Relaxed structures from a DFT study of the coincidence interface of NiAl(110) with O-terminated α-quartz SiO2(0001)

They can include metastable forms and reference structures, such as a clean host or a free molecule. Learned potentials proposed many of the starting structures, and made any amorphous part.

A slab (Al64Ni64O96Si40), relaxed in r2SCAN with the first 24 atoms held:
264
Lattice="8.5906 0 0 0 20.2483 0 0 0 29.8395" pbc="T T F"
Si 1.661 1.992 22.673
Si 5.957 4.523 22.673
Si 1.661 7.054 22.673
Si 5.957 9.585 22.673
Si 1.661 12.116 22.673
Si 5.957 14.647 22.673
Si 1.661 17.178 22.673
Si 5.957 19.709 22.673
O 1.901 0.489 23.312
O 6.196 3.02 23.312
O 1.901 5.551 23.312
O 6.196 8.082 23.312
O 1.901 10.613 23.312
O 6.196 13.144 23.312
O 1.901 15.675 23.312
O 6.196 18.206 23.312
O 5.451 0.489 23.84
O 1.155 3.02 23.84
O 5.451 5.551 23.84
O 1.155 8.082 23.84
O 5.451 10.613 23.84
O 1.155 13.144 23.84
O 5.451 15.675 23.84
O 1.155 18.206 23.84
Al 7.397 11.087 5.943
Al 1.654 15.132 5.932
Al 7.432 15.15 5.925
Al 4.547 15.15 5.914
Al 1.699 7.035 5.993
Al 4.553 7.032 6.006
Al 7.411 7.036 6.004
Al 1.69 11.095 5.966
Al 4.548 11.1 5.951
Ni 3.047 17.186 6.036
Al 1.681 19.244 6.022
Al 4.536 19.228 5.989
Al 7.43 19.232 6.023
Al 1.691 3.001 6.063
Al 4.567 2.998 6.062
Al 7.411 3.002 6.067
Ni 0.226 13.109 6.139
Ni 3.122 13.132 6.132
Ni 5.987 13.135 6.117
Ni 0.256 17.191 6.111
Ni 6.032 17.19 6.072
Ni 0.251 0.997 6.24
Ni 3.134 0.987 6.245
Ni 5.979 0.975 6.243
Ni 0.277 5.016 6.221
Ni 3.126 5.013 6.246
Ni 5.975 5.018 6.244
Ni 0.254 9.067 6.16
Ni 3.12 9.07 6.164
Ni 5.978 9.064 6.156
Al 4.498 17.176 7.869
Al 1.687 13.12 8.033
Al 4.556 13.133 8.032
Ni 3.091 15.136 8.01
Ni 6.012 15.162 8.017
Al 1.671 17.189 8.011
Al 7.463 17.192 8.034
Al 1.678 0.983 8.139
Al 7.427 5.027 8.126
Ni 0.271 7.044 8.086
Ni 3.129 7.052 8.122
Ni 5.976 7.064 8.127
Al 1.694 9.081 8.079
Al 4.551 9.079 8.076
Al 7.399 9.075 8.07
Ni 0.223 11.096 8.067
Ni 3.13 11.107 8.085
Ni 5.978 11.099 8.083
Al 7.382 13.129 8.053
Ni 0.235 15.138 8.111
Ni 5.955 19.184 8.105
Al 4.582 0.97 8.159
Al 7.402 0.961 8.152
Ni 0.252 3.005 8.205
Ni 3.133 2.994 8.193
Ni 5.996 2.998 8.224
Al 1.689 5.007 8.158
Al 4.565 5.016 8.161
Ni 0.286 19.222 8.199
Ni 3.117 19.218 8.183
Ni 5.856 17.161 9.758
Ni 3.139 17.158 9.88
Al 1.673 11.128 10.035
Ni 0.234 13.132 9.996
Al 4.57 15.167 9.957
Ni 0.203 0.949 10.124
Ni 3.143 0.979 10.055
Al 4.543 7.043 10.131
Al 1.701 7.06 10.08
Al 7.446 7.078 10.078
Ni 0.221 9.136 10.065
Ni 3.164 9.076 10.133
Ni 5.96 9.085 10.137
Al 4.539 11.116 10.075
Al 7.393 11.123 10.126
Ni 3.147 13.141 10.094
Ni 5.939 13.128 10.105
Al 1.662 15.185 10.074
Ni 0.373 17.201 10.099
Ni 6.008 0.972 10.218
Al 1.715 2.949 10.237
Al 4.566 3.005 10.241
Al 7.428 2.986 10.22
Ni 0.22 5.023 10.19
Ni 3.137 4.994 10.161
Ni 6.045 5.041 10.152
Al 7.424 15.221 10.171
Al 7.36 19.143 10.157
Al 4.547 19.15 10.263
Al 1.775 19.23 10.352
Ni 7.121 17.192 11.741
Ni 3.211 15.17 11.828
Ni 6.031 7.061 11.932
Ni 4.626 17.199 11.879
Ni 3.075 7.038 12.041
Ni 0.308 7.1 11.957
Al 1.625 9.079 12.036
Ni 3.056 11.079 11.97
Al 1.714 13.248 12.049
Ni 5.827 15.123 11.968
Ni 0.171 18.955 12.05
Ni 1.695 0.94 12.064
Al 4.36 0.929 12.116
Ni 6.069 2.989 12.136
Ni 5.851 11.051 12.052
Ni 0.356 11.276 12.055
Al 7.331 13.123 12.089
Ni 2.137 17.403 12.118
Ni 0.287 3.08 12.157
Ni 3.131 3.073 12.235
Al 4.621 5.044 12.181
Al 1.688 5.087 12.156
Al 7.411 9.159 12.198
Ni 6.032 19.427 12.246
Al 4.556 9.063 12.375
Al 4.503 13.122 12.45
Al 7.797 0.94 12.565
Al 7.452 5.089 12.567
Al 0.375 15.964 12.659
Al 1.969 19.352 13.683
Ni 0.277 13.328 13.821
Al 6.126 17.507 13.817
O 4.138 8.275 13.934
Al 3.315 16.296 13.898
O 7.72 6.183 14.087
Ni 8.27 8.082 14.168
Al 1.476 10.957 14.17
O 3.006 3.173 14.316
O 4.407 12.783 14.33
O 0.105 15.217 14.279
Al 5.689 0.326 14.441
O 7.478 0.784 14.423
Al 1.24 3.06 14.364
Al 5.394 11.255 14.419
O 3.457 19.642 14.634
O 0.123 9.867 14.768
O 4.555 17.297 14.817
O 5.163 1.874 14.941
O 2.978 14.942 14.925
O 2.843 10.292 14.996
O 7.214 17.209 15.106
O 0.919 19.521 15.075
O 0.835 4.504 15.208
O 6.847 11.81 15.194
Si 3.696 8.966 15.326
Si 4.121 2.943 15.488
Si 8.394 5.661 15.522
Si 8.576 0.423 15.592
Si 3.913 13.814 15.554
Si 8.27 16.121 15.605
Si 4.073 18.608 15.691
O 0.877 1.847 15.838
Si 8.019 10.929 15.815
O 4.866 4.309 15.95
O 5.108 9.773 15.869
O 0.566 7.033 16.019
O 0.754 11.934 15.999
O 5.452 19.511 16.02
O 5.229 14.494 16.142
O 1.017 16.88 16.103
O 3.052 7.915 16.361
O 7.261 5.202 16.545
O 3.153 12.827 16.581
O 7.672 15.141 16.738
O 3.296 2.365 16.756
O 7.73 0.086 16.911
O 3.232 18.057 16.912
O 7.491 10.101 17.067
Si 5.904 4.595 17.19
Si 1.742 7.301 17.165
Si 1.816 2.093 17.298
Si 1.802 12.312 17.304
Si 5.944 9.71 17.38
Si 6.247 14.699 17.393
Si 1.851 17.313 17.427
Si 6.323 19.786 17.478
O 6.202 3.188 17.915
O 1.995 5.883 17.881
O 5.898 8.206 17.865
O 1.757 0.673 18.001
O 1.226 3.349 18.074
O 1.978 10.926 18.06
O 6.38 13.27 18.105
O 6.351 18.345 18.113
O 5.319 5.69 18.204
O 1.223 8.427 18.164
O 1.182 13.487 18.178
O 2.157 15.952 18.206
O 5.549 0.67 18.274
O 5.317 10.844 18.3
O 5.634 15.852 18.326
O 1.074 18.402 18.301
Si 1.502 4.72 18.952
Si 5.621 7.061 19.027
Si 5.746 2.108 19.056
Si 1.467 9.746 19.088
Si 5.702 12.206 19.142
Si 1.446 14.803 19.126
Si 1.359 19.782 19.119
Si 5.763 17.233 19.171
O 0.104 5.132 19.613
O 0.006 15.279 19.65
O 4.338 2.525 19.682
O 0.062 10.149 19.732
O 4.301 12.756 19.679
O 4.328 17.719 19.686
O 4.276 7.517 19.755
O 8.559 20.224 19.763
O 2.652 4.455 20.022
O 6.896 6.939 19.986
O 6.91 1.955 20.135
O 2.631 9.502 20.142
O 2.591 19.617 20.117
O 6.804 11.921 20.249
O 2.477 14.498 20.294
O 6.837 17.104 20.33
Si 3.699 3.505 20.841
Si 7.999 6.034 20.806
Si 7.975 0.997 20.907
Si 3.709 8.544 20.895
Si 8.001 11.06 20.931
Si 3.68 13.62 20.931
Si 7.996 16.139 20.922
Si 3.7 18.679 20.869
O 0.576 1.917 21.432
O 4.854 4.434 21.439
O 0.562 6.968 21.426
O 4.905 9.483 21.406
O 0.567 12.047 21.44
O 4.852 14.581 21.45
O 0.582 17.085 21.441
O 4.877 19.617 21.421
O 2.986 2.584 21.926
O 7.28 5.096 21.882
O 7.299 0.076 22.008
O 3.017 7.649 22.01
O 7.363 10.102 22.029
O 3.06 12.623 22.005
O 7.348 15.14 21.977
O 3.014 17.748 21.961

A slab (Al61Ni61O96Si40), relaxed in r2SCAN with the first 24 atoms held:
258
Lattice="8.5906 0 0 0 20.2483 0 0 0 29.8395" pbc="T T F"
Si 1.661 1.992 22.673
Si 5.957 4.523 22.673
Si 1.661 7.054 22.673
Si 5.957 9.585 22.673
Si 1.661 12.116 22.673
Si 5.957 14.647 22.673
Si 1.661 17.178 22.673
Si 5.957 19.709 22.673
O 1.901 0.489 23.312
O 6.196 3.02 23.312
O 1.901 5.551 23.312
O 6.196 8.082 23.312
O 1.901 10.613 23.312
O 6.196 13.144 23.312
O 1.901 15.675 23.312
O 6.196 18.206 23.312
O 5.451 0.489 23.84
O 1.155 3.02 23.84
O 5.451 5.551 23.84
O 1.155 8.082 23.84
O 5.451 10.613 23.84
O 1.155 13.144 23.84
O 5.451 15.675 23.84
O 1.155 18.206 23.84
Al 2.927 17.94 6.347
Al 0.065 17.944 6.356
Al 5.803 17.943 6.398
Al 0.072 13.848 6.497
Al 2.926 13.85 6.485
Al 5.808 13.852 6.5
Al 0.068 1.785 6.604
Al 2.914 1.775 6.594
Al 5.789 1.761 6.579
Al 2.944 5.768 6.639
Al 5.784 5.766 6.641
Al 0.081 9.815 6.562
Al 2.918 9.824 6.552
Al 5.795 9.84 6.565
Ni 1.501 15.897 6.552
Ni 4.366 15.892 6.58
Ni 7.234 15.892 6.59
Ni 1.483 19.99 6.636
Ni 4.351 19.972 6.633
Ni 7.24 19.983 6.646
Al 0.045 5.766 6.658
Ni 4.373 7.813 6.741
Ni 1.494 7.785 6.759
Ni 7.211 7.799 6.755
Ni 1.486 11.836 6.772
Ni 4.347 11.849 6.751
Ni 7.261 11.838 6.76
Ni 1.502 3.776 6.873
Ni 4.367 3.757 6.884
Ni 7.192 3.761 6.884
Ni 1.501 17.94 8.395
Ni 4.331 17.912 8.443
Al 0.114 15.885 8.491
Al 2.904 15.892 8.481
Al 5.799 15.894 8.504
Ni 7.265 17.912 8.464
Al 5.791 19.948 8.541
Al 2.977 7.804 8.641
Al 5.807 11.887 8.637
Ni 1.517 13.875 8.641
Ni 4.355 13.891 8.628
Al 0.079 19.982 8.575
Al 2.907 19.978 8.553
Ni 4.368 1.71 8.709
Ni 7.203 1.725 8.75
Al 0.029 7.803 8.673
Al 5.775 7.808 8.67
Ni 1.501 9.824 8.705
Ni 7.255 9.838 8.652
Ni 4.333 9.856 8.66
Al 0.07 11.859 8.717
Al 2.921 11.86 8.674
Ni 7.237 13.888 8.663
Ni 1.488 1.748 8.792
Al 5.778 3.743 8.817
Al 0.062 3.774 8.775
Al 2.918 3.765 8.787
Ni 1.496 5.796 8.75
Ni 4.374 5.772 8.801
Ni 7.191 5.782 8.808
Al 0.148 17.933 10.411
Al 2.886 17.948 10.408
Al 5.779 17.902 10.391
Ni 1.565 7.82 10.504
Al 5.796 9.884 10.546
Ni 4.252 15.931 10.469
Ni 7.354 15.926 10.461
Ni 4.328 19.922 10.514
Ni 7.225 19.918 10.539
Al 0.128 13.899 10.634
Al 2.966 1.736 10.729
Ni 4.365 7.837 10.743
Ni 7.092 7.852 10.723
Al 0.088 9.86 10.703
Al 2.908 9.862 10.74
Ni 4.381 11.861 10.652
Al 2.977 13.876 10.659
Al 5.711 13.978 10.676
Ni 1.56 15.865 10.659
Ni 1.512 19.988 10.693
Al 5.771 1.648 10.812
Al 0.007 1.704 10.768
Ni 7.252 3.747 10.798
Ni 4.313 3.801 10.837
Al 2.941 5.819 10.783
Al 5.817 5.827 10.848
Al 0.014 5.867 10.789
Ni 1.555 11.891 10.786
Ni 7.131 11.947 10.766
Ni 1.452 3.805 10.859
Ni 4.347 17.897 12.22
Ni 7.234 17.952 12.176
Ni 5.832 15.998 12.282
Ni 0.224 7.936 12.365
Ni 7.098 9.794 12.447
Ni 7.215 14.039 12.377
Ni 1.523 17.907 12.372
Ni 4.56 9.82 12.46
Ni 1.517 1.678 12.557
Ni 1.491 5.859 12.603
Ni 1.591 13.842 12.583
Ni 5.727 19.851 12.586
Ni 4.289 1.816 12.705
Al 5.77 3.839 12.704
Ni 4.394 5.892 12.715
Al 2.792 7.935 12.682
Ni 1.369 10.138 12.736
Al 8.552 12.055 12.745
Al 0.048 16.035 12.709
Al 8.498 19.928 12.747
Ni 7.167 1.853 12.789
Al 3.115 11.85 12.773
Al 3.099 15.957 12.799
Al 0.054 3.719 12.885
Al 2.883 3.834 12.923
Al 3.1 19.848 12.896
Al 5.845 11.902 13.062
Al 6.276 7.691 13.274
O 4.389 12.546 14.03
O 2.997 14.718 14.11
Al 5.921 17.682 14.102
O 0.131 4.908 14.197
O 7.374 11.659 14.195
O 4.982 7.12 14.408
O 0.024 15.403 14.365
O 7.642 7.276 14.495
O 2.717 8.298 14.502
Al 5.487 0.716 14.614
Al 0.862 8.193 14.604
Al 1.249 18.424 14.613
O 0.22 19.901 14.636
O 2.807 4.068 14.657
O 4.344 2.006 14.803
O 7.034 1.519 14.906
O 0.617 9.892 14.854
O 2.805 19.364 14.878
Si 3.826 13.712 15.117
O 4.569 17.408 15.161
O 7.246 17.52 15.213
Si 8.204 5.937 15.311
Si 4.024 7.939 15.447
Si 8.156 10.953 15.489
Si 8.138 16.265 15.627
Si 8.24 0.788 15.691
Si 3.794 3.291 15.651
O 0.887 6.876 15.939
O 5.056 14.455 15.864
Si 3.912 18.657 15.865
O 4.742 9.263 16.021
O 0.768 1.836 16.131
O 5.004 4.286 16.061
O 0.966 17.231 16.054
O 5.099 19.84 16.12
O 0.381 12.142 16.177
O 2.887 12.895 16.154
O 7.152 10.153 16.418
O 7.37 5.243 16.465
O 3.395 7.088 16.66
O 7.47 15.32 16.733
O 7.599 20.216 16.922
O 3.103 2.686 16.967
Si 1.698 12.312 17.132
Si 5.83 9.636 17.203
Si 6 14.728 17.203
O 3.149 18.175 17.18
Si 6.057 4.622 17.252
Si 1.92 6.976 17.319
Si 1.71 2.047 17.465
Si 6.146 19.848 17.515
Si 1.785 17.387 17.557
O 2.011 10.868 17.792
O 6.196 13.306 17.907
O 6.367 3.238 18.008
O 1.775 5.571 18.01
O 1.441 8.323 18.035
O 6.192 8.272 17.962
O 1.958 15.896 18.04
O 6.075 18.362 18.035
O 1.916 0.575 18.069
O 5.315 10.831 18.127
O 5.525 5.752 18.243
O 1.328 13.393 18.238
O 5.349 15.85 18.158
O 5.545 0.766 18.394
O 1.019 3.09 18.461
O 0.943 18.376 18.467
Si 1.566 9.736 18.911
Si 5.71 12.172 18.992
Si 5.767 2.21 19.141
Si 5.722 7.148 19.064
Si 1.484 14.737 19.117
Si 5.643 17.165 19.087
Si 1.311 4.518 19.186
Si 1.345 19.792 19.207
O 0.152 10.11 19.576
O 4.331 2.675 19.661
O 8.512 5.064 19.734
O 4.304 7.575 19.67
O 4.354 12.667 19.684
O 0.067 15.152 19.719
O 8.545 0.105 19.75
O 4.274 17.629 19.77
O 2.694 9.552 20.016
O 6.927 11.901 19.986
O 6.868 16.977 20.086
O 2.505 4.439 20.235
O 6.867 7.014 20.163
O 2.639 14.582 20.191
O 2.538 19.556 20.233
O 6.85 2.034 20.29
Si 3.705 8.569 20.841
Si 8.041 11.01 20.79
Si 3.677 3.528 20.908
Si 7.956 6.063 20.909
Si 3.732 13.598 20.885
Si 8.009 16.117 20.88
Si 3.701 18.645 20.928
Si 7.957 1.051 20.955
O 0.575 1.968 21.447
O 0.567 6.973 21.433
O 4.87 9.487 21.429
O 0.579 11.974 21.411
O 4.901 14.55 21.419
O 0.579 17.093 21.415
O 4.893 19.601 21.407
O 4.846 4.474 21.454
O 2.977 7.658 21.922
O 7.31 10.096 21.879
O 7.317 0.065 22.02
O 3.038 2.52 21.962
O 7.304 5.123 22.009
O 3.026 12.665 21.963
O 7.332 15.207 21.993
O 3.051 17.728 22.047

A slab (Al61Ni61O96Si40), relaxed in r2SCAN with the first 24 atoms held:
258
Lattice="8.5906 0 0 0 20.2483 0 0 0 29.8395" pbc="T T F"
Si 1.661 1.992 22.673
Si 5.957 4.523 22.673
Si 1.661 7.054 22.673
Si 5.957 9.585 22.673
Si 1.661 12.116 22.673
Si 5.957 14.647 22.673
Si 1.661 17.178 22.673
Si 5.957 19.709 22.673
O 1.901 0.489 23.312
O 6.196 3.02 23.312
O 1.901 5.551 23.312
O 6.196 8.082 23.312
O 1.901 10.613 23.312
O 6.196 13.144 23.312
O 1.901 15.675 23.312
O 6.196 18.206 23.312
O 5.451 0.489 23.84
O 1.155 3.02 23.84
O 5.451 5.551 23.84
O 1.155 8.082 23.84
O 5.451 10.613 23.84
O 1.155 13.144 23.84
O 5.451 15.675 23.84
O 1.155 18.206 23.84
Al 1.751 9.554 6.41
Al 4.604 9.561 6.413
Al 7.434 9.556 6.412
Al 1.735 5.469 6.493
Al 4.609 5.457 6.5
Al 7.495 5.472 6.454
Al 1.708 13.605 6.453
Al 4.59 13.62 6.478
Al 7.467 13.618 6.457
Al 1.731 17.695 6.534
Al 4.599 17.677 6.541
Al 1.748 1.445 6.636
Al 4.607 1.449 6.635
Al 7.48 1.434 6.632
Ni 0.307 7.517 6.568
Ni 3.19 7.504 6.589
Ni 6.023 7.509 6.587
Ni 0.294 11.57 6.649
Ni 3.155 11.582 6.647
Ni 6.025 11.597 6.641
Al 7.457 17.692 6.561
Ni 6.086 3.463 6.748
Ni 3.138 15.638 6.653
Ni 6.029 15.644 6.663
Ni 0.305 15.659 6.658
Ni 0.317 3.463 6.785
Ni 3.152 3.461 6.781
Ni 0.317 19.693 6.837
Ni 3.192 19.692 6.833
Ni 6.01 19.681 6.838
Ni 6.109 5.533 8.544
Al 1.75 7.521 8.473
Al 4.608 7.526 8.514
Al 7.459 7.541 8.487
Ni 0.295 9.542 8.473
Ni 3.188 9.553 8.542
Al 4.681 3.466 8.628
Ni 0.306 5.504 8.648
Ni 3.14 5.489 8.609
Ni 6.004 9.557 8.558
Al 1.723 11.571 8.569
Al 4.598 11.594 8.56
Al 7.438 11.579 8.56
Ni 0.279 13.584 8.605
Ni 3.123 13.601 8.559
Ni 6.053 13.615 8.583
Al 1.702 15.625 8.579
Al 4.563 15.63 8.567
Al 7.488 15.641 8.564
Ni 3.165 17.634 8.612
Al 1.726 3.468 8.717
Al 7.46 3.46 8.696
Ni 0.306 17.677 8.668
Ni 6.006 17.655 8.682
Al 1.769 19.711 8.742
Al 7.461 19.68 8.735
Ni 0.324 1.447 8.804
Ni 6.054 1.435 8.77
Ni 3.179 1.48 8.815
Al 4.58 19.692 8.787
Al 4.701 5.526 10.443
Ni 0.305 7.552 10.417
Ni 3.354 3.542 10.546
Ni 3.165 7.517 10.489
Al 1.724 9.532 10.467
Al 7.472 9.566 10.479
Al 4.583 13.641 10.495
Ni 6.071 15.645 10.467
Al 7.497 5.524 10.642
Ni 6.055 7.544 10.597
Al 4.562 9.533 10.584
Ni 0.238 11.581 10.601
Ni 3.19 11.565 10.588
Al 1.693 13.597 10.583
Al 7.472 13.604 10.638
Ni 0.277 15.633 10.649
Ni 3.034 15.625 10.613
Al 1.761 17.675 10.595
Ni 0.182 3.452 10.714
Al 1.632 5.501 10.707
Ni 6.003 11.568 10.656
Al 4.546 17.646 10.654
Al 7.454 17.649 10.676
Ni 0.331 19.651 10.738
Al 7.508 1.403 10.805
Al 4.65 1.484 10.793
Ni 6.055 19.697 10.809
Al 1.716 1.536 10.913
Ni 6.171 3.439 10.915
Ni 3.077 19.789 10.92
Ni 3.296 5.609 12.247
Ni 1.839 3.56 12.335
Ni 3.199 13.509 12.349
Ni 4.649 15.59 12.34
Ni 5.951 5.59 12.389
Ni 6.112 9.526 12.402
Ni 0.343 9.566 12.362
Ni 2.978 9.559 12.426
Ni 5.934 13.533 12.38
Ni 1.661 7.438 12.537
Ni 0.437 17.51 12.461
Ni 3.071 17.483 12.527
Ni 5.929 17.699 12.537
Al 7.662 7.483 12.592
Al 1.677 11.597 12.565
Ni 0.37 13.695 12.559
Ni 6.109 1.334 12.73
Ni 3.288 1.526 12.726
Al 4.57 3.688 12.745
Al 7.249 15.602 12.68
Al 4.442 7.595 12.753
Al 7.556 19.509 12.817
Al 4.554 19.677 12.849
Al 4.569 11.403 12.861
Al 7.434 11.578 12.87
Al 7.87 3.662 13.075
Al 1.715 19.627 13.087
Al 2.152 15.415 13.448
Al 1.763 5.365 13.944
O 7.401 2.211 14.114
O 0.218 20.239 14.059
O 4.039 2.791 14.19
O 3.237 19.167 14.157
O 4.374 12.445 14.313
O 8.579 4.961 14.352
O 0.743 14.875 14.436
O 7.26 7.16 14.521
O 4.728 7.775 14.547
O 7.013 15.878 14.496
Al 1.123 8.644 14.552
Al 6.412 8.803 14.635
O 7.309 11.819 14.623
O 3.382 14.894 14.737
Al 5.152 15.808 14.653
Si 8.136 1.117 15.126
O 2.596 9.329 15.241
O 8.213 9.462 15.236
O 4.894 17.393 15.242
O 2.546 4.697 15.322
Si 8.088 6.09 15.445
Si 3.978 13.514 15.442
Si 8.313 15.595 15.476
Si 3.659 3.577 15.605
Si 3.859 18.546 15.604
Si 3.876 8.508 15.728
Si 8.092 11.049 15.78
O 0.682 1.883 15.948
O 0.836 7.019 15.916
O 5.299 14.419 15.976
O 7.138 0.254 16.059
O 5.019 4.307 16.107
O 5.261 9.43 16.133
O 0.868 11.824 16.093
O 0.332 16.957 16.084
O 4.635 19.796 16.235
O 2.664 17.967 16.462
O 3.133 2.473 16.65
O 7.342 5.404 16.646
O 3.199 12.83 16.646
O 7.748 14.694 16.688
O 3.341 7.473 16.835
O 7.267 10.754 17.133
Si 5.988 19.984 17.131
Si 1.69 2.022 17.247
Si 6.003 4.719 17.329
Si 1.848 12.216 17.346
Si 1.439 17.285 17.258
Si 1.827 7.129 17.356
Si 6.273 14.616 17.362
Si 6.037 9.83 17.612
O 6.314 18.568 17.843
O 1.816 0.574 17.909
O 1.874 15.882 17.918
O 1.783 5.704 18.014
O 5.791 15.989 18.028
O 6.396 3.401 18.128
O 2.112 10.839 18.115
O 6.105 13.255 18.133
O 5.705 0.888 18.182
O 1.131 3.168 18.226
O 5.395 5.883 18.236
O 1.23 8.369 18.165
O 6.346 8.366 18.16
O 1.23 13.356 18.276
O 0.912 18.368 18.301
O 5.14 10.777 18.508
Si 5.866 17.396 18.917
Si 5.824 2.212 19.102
Si 1.37 4.528 19.091
Si 1.459 9.712 19.104
Si 1.406 14.783 19.051
Si 1.351 19.751 19.06
Si 5.73 7.184 19.15
Si 5.57 12.186 19.248
O 8.57 15.222 19.637
O 4.428 17.743 19.557
O 0.007 0.055 19.725
O 4.367 2.588 19.656
O 8.577 4.99 19.741
O 4.321 7.674 19.717
O 0.025 10.176 19.653
O 4.185 12.744 19.776
O 2.593 19.52 20.038
O 2.576 4.396 20.122
O 6.958 17.194 20.059
O 6.868 6.905 20.217
O 6.787 11.961 20.245
O 2.53 14.683 20.182
O 6.886 1.976 20.258
O 2.511 9.448 20.258
Si 7.98 16.189 20.84
Si 3.732 18.618 20.794
Si 7.99 0.991 20.919
Si 3.71 3.486 20.867
Si 8.009 5.98 20.918
Si 3.688 8.567 20.941
Si 7.987 11.065 20.897
Si 3.617 13.74 20.94
O 0.583 1.928 21.443
O 4.872 4.446 21.427
O 0.605 6.943 21.406
O 4.853 9.538 21.45
O 0.568 12.018 21.431
O 0.566 17.085 21.439
O 4.873 19.568 21.416
O 4.836 14.625 21.458
O 7.269 15.242 21.905
O 3.016 17.683 21.88
O 7.32 0.034 21.999
O 3.029 2.541 21.955
O 7.347 5.071 22.037
O 3.056 7.589 22.02
O 7.344 10.08 21.968
O 2.988 12.771 22.027
